Relaxed crystal structures

LiSrTaO4 (P4/nmm), relaxed in r2SCAN:
{"group": "P4/nmm", "origin": 2, "cell": {"a": 3.95, "c": 11.395}, "sites": [["Li", "2a", 0.75, 0.25, 0], ["Ta", "2c", 0.25, 0.25, 0.2147], ["Sr", "2c", 0.25, 0.25, 0.6147], ["O", "2c", 0.25, 0.25, 0.0499], ["O", "2c", 0.25, 0.25, 0.3994], ["O", "4f", 0.75, 0.25, 0.2292]]}

LiInHfO4 (Imma), relaxed in r2SCAN:
{"group": "Imma", "cell": {"a": 6.332, "b": 6.333, "c": 9.033}, "sites": [["In", "4a", 0, 0, 0], ["Hf", "4d", 0.25, 0.25, 0.75], ["Li", "4e", 0, 0.25, 0.3844], ["O", "8h", 0, 0.9685, 0.2466], ["O", "8i", 0.2318, 0.25, 0.9819]]}

NaLiCrO4 (Cmcm), relaxed in r2SCAN:
{"group": "Cmcm", "cell": {"a": 6.067, "b": 8.995, "c": 6.34}, "sites": [["Na", "4a", 0, 0, 0], ["Cr", "4c", 0, 0.3649, 0.25], ["Li", "4c", 0, 0.6546, 0.25], ["O", "8f", 0, 0.2622, 0.0373], ["O", "8g", 0.2147, 0.4773, 0.25]]}

LiTlSnO4 (Imma), relaxed in r2SCAN:
{"group": "Imma", "cell": {"a": 6.274, "b": 6.572, "c": 9.217}, "sites": [["Tl", "4a", 0, 0, 0], ["Sn", "4d", 0.25, 0.25, 0.75], ["Li", "4e", 0, 0.25, 0.3949], ["O", "8h", 0, 0.9633, 0.2491], ["O", "8i", 0.2437, 0.25, 0.9754]]}

LiPbInO4 (Imma), relaxed in r2SCAN:
{"group": "Imma", "cell": {"a": 6.527, "b": 6.396, "c": 9.087}, "sites": [["In", "4a", 0, 0, 0], ["Pb", "4d", 0.25, 0.25, 0.75], ["Li", "4e", 0, 0.25, 0.3814], ["O", "8h", 0, 0.9832, 0.2422], ["O", "8i", 0.2275, 0.25, 0.9878]]}

LiPbLuO4 (Imma), relaxed in r2SCAN:
{"group": "Imma", "cell": {"a": 6.503, "b": 6.618, "c": 9.204}, "sites": [["Lu", "4a", 0, 0, 0], ["Pb", "4d", 0.25, 0.25, 0.75], ["Li", "4e", 0, 0.25, 0.3941], ["O", "8h", 0, 0.9765, 0.244], ["O", "8i", 0.228, 0.25, 0.9868]]}
